Relaxed crystal structures

Co2RhSi (Pnma), relaxed in r2SCAN:
{"group": "Pnma", "cell": {"a": 7.834, "b": 3.734, "c": 6.467}, "sites": [["Co", "4c", 0.0938, 0.25, 0.0159], ["Co", "4c", 0.3489, 0.25, 0.2561], ["Rh", "4c", 0.4072, 0.25, 0.8414], ["Si", "4c", 0.2041, 0.25, 0.5559]]}

Co2RhSi (Cmcm), relaxed in r2SCAN:
{"group": "Cmcm", "cell": {"a": 4.837, "b": 9.656, "c": 4.049}, "sites": [["Si", "4c", 0, 0.3436, 0.25], ["Rh", "4c", 0, 0.8053, 0.25], ["Co", "8g", 0.2523, 0.062, 0.25]]}

Co2RhSi (Pnma), relaxed in r2SCAN:
{"group": "Pnma", "cell": {"a": 4.803, "b": 8.003, "c": 4.883}, "sites": [["Rh", "4c", -0.0158, 0.25, 0.9357], ["Co", "8d", 0.2039, 0.0146, 0.2978], ["Si", "4c", 0.9606, 0.25, 0.4421]]}

Co2RhSi (P-3m1), relaxed in r2SCAN:
{"group": "P-3m1", "cell": {"a": 3.919, "c": 7.39}, "sites": [["Rh", "2d", "1/3", "2/3", 0.1177], ["Si", "2d", "2/3", "1/3", 0.2115], ["Co", "2c", 0, 0, 0.3349], ["Co", "2d", "1/3", "2/3", 0.4702]]}

CoRh2Si2 (P-3m1), relaxed in r2SCAN:
{"group": "P-3m1", "cell": {"a": 3.871, "c": 4.976}, "sites": [["Co", "1a", 0, 0, 0], ["Rh", "2d", "1/3", "2/3", 0.6761], ["Si", "2d", "1/3", "2/3", 0.1787]]}

Co2RhSi (P-3m1), relaxed in r2SCAN:
{"group": "P-3m1", "cell": {"a": 3.946, "c": 71.664}, "sites": [["Rh", "2d", "1/3", "2/3", 0.0123], ["Si", "2d", "2/3", "1/3", 0.0213], ["Rh", "2c", 0, 0, 0.0355], ["Si", "2d", "1/3", "2/3", 0.0497], ["Rh", "2d", "2/3", "1/3", 0.0588], ["Rh", "2d", "1/3", "2/3", 0.0833], ["Si", "2d", "2/3", "1/3", 0.0923], ["Rh", "2c", 0, 0, 0.1065], ["Si", "2d", "1/3", "2/3", 0.1208], ["Rh", "2d", "2/3", "1/3", 0.1298], ["Rh", "2d", "1/3", "2/3", 0.1543], ["Si", "2d", "2/3", "1/3", 0.1634], ["Rh", "2c", 0, 0, 0.1775], ["Si", "2d", "1/3", "2/3", 0.1915], ["Rh", "2d", "2/3", "1/3", 0.2007], ["Rh", "2d", "1/3", "2/3", 0.2248], ["Si", "2d", "2/3", "1/3", 0.2354], ["Co", "2c", 0, 0, 0.2477], ["Co", "2d", "1/3", "2/3", 0.2598], ["Co", "2d", "2/3", "1/3", 0.2696], ["Si", "2c", 0, 0, 0.2811], ["Co", "2d", "1/3", "2/3", 0.2926], ["Co", "2d", "2/3", "1/3", 0.3032], ["Co", "2c", 0, 0, 0.3145], ["Si", "2d", "1/3", "2/3", 0.3259], ["Co", "2d", "2/3", "1/3", 0.3367], ["Co", "2c", 0, 0, 0.348], ["Co", "2d", "1/3", "2/3", 0.3593], ["Si", "2d", "2/3", "1/3", 0.3696], ["Co", "2c", 0, 0, 0.3812], ["Co", "2d", "1/3", "2/3", 0.3933], ["Co", "2d", "2/3", "1/3", 0.4033], ["Co", "2c", 0, 0, 0.4154], ["Co", "2d", "1/3", "2/3", 0.4266], ["Co", "2d", "2/3", "1/3", 0.4378], ["Co", "2c", 0, 0, 0.4492], ["Co", "2d", "1/3", "2/3", 0.4605], ["Co", "2d", "2/3", "1/3", 0.4717], ["Co", "2c", 0, 0, 0.483], ["Co", "2d", "1/3", "2/3", 0.4944]]}

Co2RhSi (R-3m), relaxed in r2SCAN:
{"group": "R-3m", "cell": {"a": 3.936, "c": 54.588}, "sites": [["Rh", "3a", 0, 0, 0], ["Si", "6c", 0, 0, 0.3149], ["Rh", "6c", 0, 0, 0.3639], ["Rh", "6c", 0, 0, 0.271], ["Si", "6c", 0, 0, 0.4093], ["Co", "6c", 0, 0, 0.0919], ["Co", "6c", 0, 0, 0.2245], ["Co", "6c", 0, 0, 0.4551], ["Co", "6c", 0, 0, 0.1362], ["Co", "6c", 0, 0, 0.1806], ["Si", "3b", 0, 0, 0.5]]}

Co2RhSi (P42/mnm), relaxed in r2SCAN:
{"group": "P4_2/mnm", "cell": {"a": 7.38, "c": 3.594}, "sites": [["Si", "4f", 0.2014, 0.2014, 0], ["Rh", "4g", 0.1288, 0.8712, 0], ["Co", "8i", 0.1588, 0.5216, 0]]}

Co2RhSi (P21/m), relaxed in r2SCAN:
{"group": "P2_1/m", "cell": {"a": 8.813, "b": 3.698, "c": 9.23, "beta": 109.97}, "sites": [["Co", "2e", 0.1058, 0.25, 0.2034], ["Co", "2e", 0.1073, 0.25, 0.8656], ["Co", "2e", 0.237, 0.25, 0.666], ["Co", "2e", 0.321, 0.25, 0.105], ["Co", "2e", 0.6903, 0.25, 0.7099], ["Co", "2e", 0.8788, 0.25, 0.9622], ["Rh", "2e", 0.5556, 0.25, 0.3928], ["Rh", "2e", 0.6302, 0.25, 0.0993], ["Rh", "2e", 0.9021, 0.25, 0.5666], ["Si", "2e", 0.3001, 0.25, 0.4429], ["Si", "2e", 0.4976, 0.25, 0.8201], ["Si", "2e", 0.9007, 0.25, 0.305]]}
